Relaxed surfaces of VCuZn2Ni12 (I4/mmm)

Miller indices refer to the conventional cell with roughly a = 7.0 Å, c = 7.0 Å. A slab's termination, or an adsorbate's site, needn't be the most stable one. Unless it was free, the lattice is the bulk crystal's, which may come from another functional.

A (111) slab (6 Cu, 72 Ni, 6 V and 12 Zn atoms, net moment 26 μB), relaxed in r2SCAN:
96
Lattice="9.9386 0 0 4.9693 8.6192 0 0 0 24.7374" pbc="T T F"
Zn 7.456 7.189 7.16
Zn 12.421 7.189 7.16
Ni 1.236 0.737 7.332
Ni 8.702 0.737 7.332
Ni 2.488 2.884 7.343
Ni 7.451 2.884 7.343
Cu 9.939 2.88 7.254
Ni 8.7 5.027 7.333
Ni 11.177 5.027 7.333
Ni 4.969 7.181 7.35
Ni 9.939 7.192 7.333
Ni 3.731 0.738 7.351
Ni 6.208 0.738 7.351
V 4.969 2.876 7.389
Ni 3.74 5.027 7.362
Ni 6.199 5.027 7.362
Ni 4.969 1.447 9.326
Ni 9.939 1.457 9.318
Ni 3.733 3.603 9.314
Ni 6.206 3.603 9.314
Ni 8.72 3.615 9.316
Ni 11.157 3.615 9.316
Ni 7.464 5.776 9.312
V 9.939 5.754 9.323
Ni 12.413 5.776 9.312
Ni 6.212 7.901 9.313
Ni 8.697 7.887 9.318
Ni 11.18 7.887 9.318
Ni 13.665 7.901 9.313
Zn 2.478 1.447 9.352
Zn 7.46 1.447 9.352
Cu 4.969 5.758 9.353
Ni 2.478 0.007 11.347
Cu 4.969 0.009 11.35
Ni 7.46 0.007 11.347
V 9.939 0.011 11.34
Ni 6.205 6.492 11.344
Ni 8.708 6.478 11.338
Ni 11.169 6.478 11.338
Ni 13.673 6.492 11.344
Ni 3.741 2.168 11.379
Ni 6.198 2.168 11.379
Ni 8.712 2.158 11.362
Ni 11.166 2.158 11.362
Ni 4.969 4.316 11.371
Zn 7.457 4.326 11.354
Ni 9.939 4.329 11.354
Zn 12.42 4.326 11.354
Ni 1.228 0.733 13.359
Ni 3.742 0.743 13.376
Ni 6.196 0.743 13.376
Ni 8.71 0.733 13.359
Ni 2.491 2.895 13.39
V 4.969 2.891 13.397
Ni 7.448 2.895 13.39
Cu 9.939 2.892 13.388
Ni 3.734 5.029 13.393
Ni 6.205 5.029 13.393
Ni 8.708 5.042 13.399
Ni 11.169 5.042 13.399
Ni 4.969 7.204 13.366
Zn 7.457 7.195 13.384
Ni 9.939 7.192 13.383
Zn 12.42 7.195 13.384
Ni 4.969 1.445 15.419
Zn 2.491 1.455 15.385
Zn 7.447 1.455 15.385
Ni 9.939 1.455 15.411
Ni 3.726 3.619 15.425
Ni 6.212 3.619 15.425
Ni 8.697 3.634 15.419
Ni 11.18 3.634 15.419
Ni 7.464 5.744 15.425
Ni 12.413 5.744 15.425
Cu 4.969 5.763 15.384
V 9.939 5.767 15.414
Ni 6.206 7.917 15.424
Ni 8.72 7.906 15.421
Ni 11.157 7.906 15.421
Ni 13.672 7.917 15.424
V 9.939 0.025 17.349
Ni 2.481 0.017 17.395
Ni 7.457 0.017 17.395
Ni 3.733 2.164 17.405
Ni 6.206 2.164 17.405
Ni 8.7 2.163 17.387
Ni 11.177 2.163 17.387
Ni 4.969 4.34 17.388
Ni 9.939 4.329 17.404
Ni 6.199 6.494 17.375
Ni 8.7 6.494 17.405
Ni 11.177 6.494 17.405
Ni 13.678 6.494 17.375
Cu 4.969 0.022 17.483
Zn 7.456 4.331 17.577
Zn 12.421 4.331 17.577

A (110) slab (3 Cu, 36 Ni, 3 V and 6 Zn atoms, net moment 13.2 μB), relaxed in r2SCAN with the first 16 atoms held:
48
Lattice="6.0904 0 0 -2.0187 5.7461 0 0 0 28.2174" pbc="T T F"
Ni 2.018 0.72 12.249
Ni 0.01 2.143 12.249
Ni 4.062 3.603 12.249
Ni 2.053 5.026 12.249
V 0 0 13.48
Ni 4.066 1.434 13.48
Cu 2.036 2.873 13.48
Ni 0.006 4.312 13.48
Ni 2.018 0.72 14.711
Ni 0.01 2.143 14.711
Ni 4.062 3.603 14.711
Ni 2.053 5.026 14.711
Ni 0 0 15.961
Zn 4.063 1.437 15.965
Ni 2.036 2.873 15.968
Zn 0.009 4.31 15.965
Ni 2.05 0.762 7.382
Ni 0.04 2.187 7.382
Ni 4.032 3.56 7.382
Ni 2.022 4.984 7.382
Cu 0 0 8.428
Ni 4.073 1.43 8.479
Ni -0.001 4.317 8.479
V 2.036 2.873 8.572
Ni 2.018 0.72 9.75
Ni 0.01 2.143 9.75
Ni 4.061 3.604 9.75
Ni 2.054 5.026 9.75
Ni 0 0 10.992
Zn 4.06 1.439 10.996
Ni 2.036 2.873 10.999
Zn 0.012 4.307 10.996
Ni 2.027 0.731 17.218
Ni 0.018 2.155 17.218
Ni 4.054 3.591 17.218
Ni 2.044 5.015 17.218
Cu 0 0 18.424
Ni 4.05 1.446 18.448
Ni 0.022 4.3 18.448
V 2.036 2.873 18.459
Ni 2.027 0.702 19.699
Ni -0.009 2.145 19.699
Ni 4.081 3.601 19.699
Ni 2.044 5.044 19.699
Ni 0 0 20.833
Ni 2.036 2.873 20.802
Zn 4.052 1.444 20.949
Zn 0.019 4.302 20.949

A (101) slab (3 Cu, 36 Ni, 3 V and 6 Zn atoms, net moment 13.3 μB), relaxed in r2SCAN with the first 16 atoms held:
48
Lattice="6.0904 0 0 2.0358 5.7401 0 0 0 28.2546" pbc="T T F"
Cu 2.019 1.426 12.271
Ni 4.045 2.857 12.255
Zn 6.082 4.296 12.271
Ni 8.119 5.735 12.287
Ni 4.049 0.706 13.516
Ni 6.083 2.126 13.519
Ni 2.019 3.58 13.516
Ni 4.037 5.023 13.519
Ni 2.001 1.414 14.751
Zn 4.046 2.858 14.758
Ni 6.091 4.302 14.765
V 8.109 5.728 14.758
Ni 4.055 0.693 15.997
Ni 6.073 2.136 16
Ni 2.009 3.59 15.997
Ni 4.043 5.01 16
Zn 2.036 1.438 7.266
Cu 6.085 4.298 7.31
Ni 4.066 2.872 7.425
Ni 8.115 5.732 7.393
Ni 4.043 0.693 8.527
Ni 6.1 2.146 8.525
Ni 2.005 3.579 8.527
Ni 4.062 5.032 8.525
Ni 2.043 1.443 9.793
V 4.056 2.865 9.771
Ni 6.061 4.281 9.773
Zn 8.113 5.731 9.81
Ni 4.043 0.729 11.026
Ni 6.077 2.146 11.027
Ni 2.038 3.567 11.026
Ni 4.053 5.01 11.027
Zn 2.014 1.422 17.242
Cu 6.072 4.289 17.24
Ni 8.102 5.723 17.243
Ni 4.047 2.858 17.252
Ni 4.049 0.697 18.482
Ni 6.061 2.138 18.486
Ni 2.01 3.584 18.482
Ni 4.041 4.997 18.486
V 4.03 2.847 19.674
Ni 6.083 4.297 19.735
Ni 1.994 1.409 19.752
Zn 8.107 5.726 19.838
Ni 3.997 0.759 20.876
Ni 6.014 2.201 20.878
Ni 2.051 3.514 20.876
Ni 4.085 4.933 20.878

A (001) slab (3 Cu, 36 Ni, 3 V and 6 Zn atoms, net moment 12.8 μB), relaxed in r2SCAN with the first 16 atoms held:
48
Lattice="7.0277 0 0 0 7.0277 0 0 0 23.3696" pbc="T T F"
Ni 1.74 0 10.814
Ni 5.287 0 10.814
Ni 0 1.74 10.814
Ni 3.514 1.773 10.801
Ni 1.773 3.514 10.801
Ni 5.254 3.514 10.801
Ni 0 5.287 10.814
Ni 3.514 5.254 10.801
V 0 0 12.568
Zn 3.514 0 12.568
Ni 1.754 1.754 12.568
Ni 5.273 1.754 12.568
Zn 0 3.514 12.568
Cu 3.514 3.514 12.568
Ni 1.754 5.273 12.568
Ni 5.273 5.273 12.568
Ni 1.741 0 7.349
Ni 5.286 0 7.349
Ni 0 1.741 7.349
Ni 3.514 1.758 7.328
Ni 1.758 3.514 7.328
Ni 5.269 3.514 7.328
Ni 0 5.286 7.349
Ni 3.514 5.269 7.328
Ni 1.756 1.756 9.021
Ni 5.271 1.756 9.021
V 3.514 3.514 9.028
Ni 1.756 5.271 9.021
Ni 5.271 5.271 9.021
Cu 0 0 9.066
Zn 3.514 0 9.061
Zn 0 3.514 9.061
Ni 1.736 0 14.336
Ni 5.292 0 14.336
Ni 0 1.736 14.336
Ni 3.514 1.753 14.342
Ni 1.753 3.514 14.342
Ni 5.274 3.514 14.342
Ni 0 5.292 14.336
Ni 3.514 5.274 14.342
Ni 1.773 1.773 15.993
Ni 5.255 1.773 15.993
V 3.514 3.514 15.983
Ni 1.773 5.255 15.993
Ni 5.255 5.255 15.993
Cu 0 0 16.115
Zn 3.514 0 16.187
Zn 0 3.514 16.187
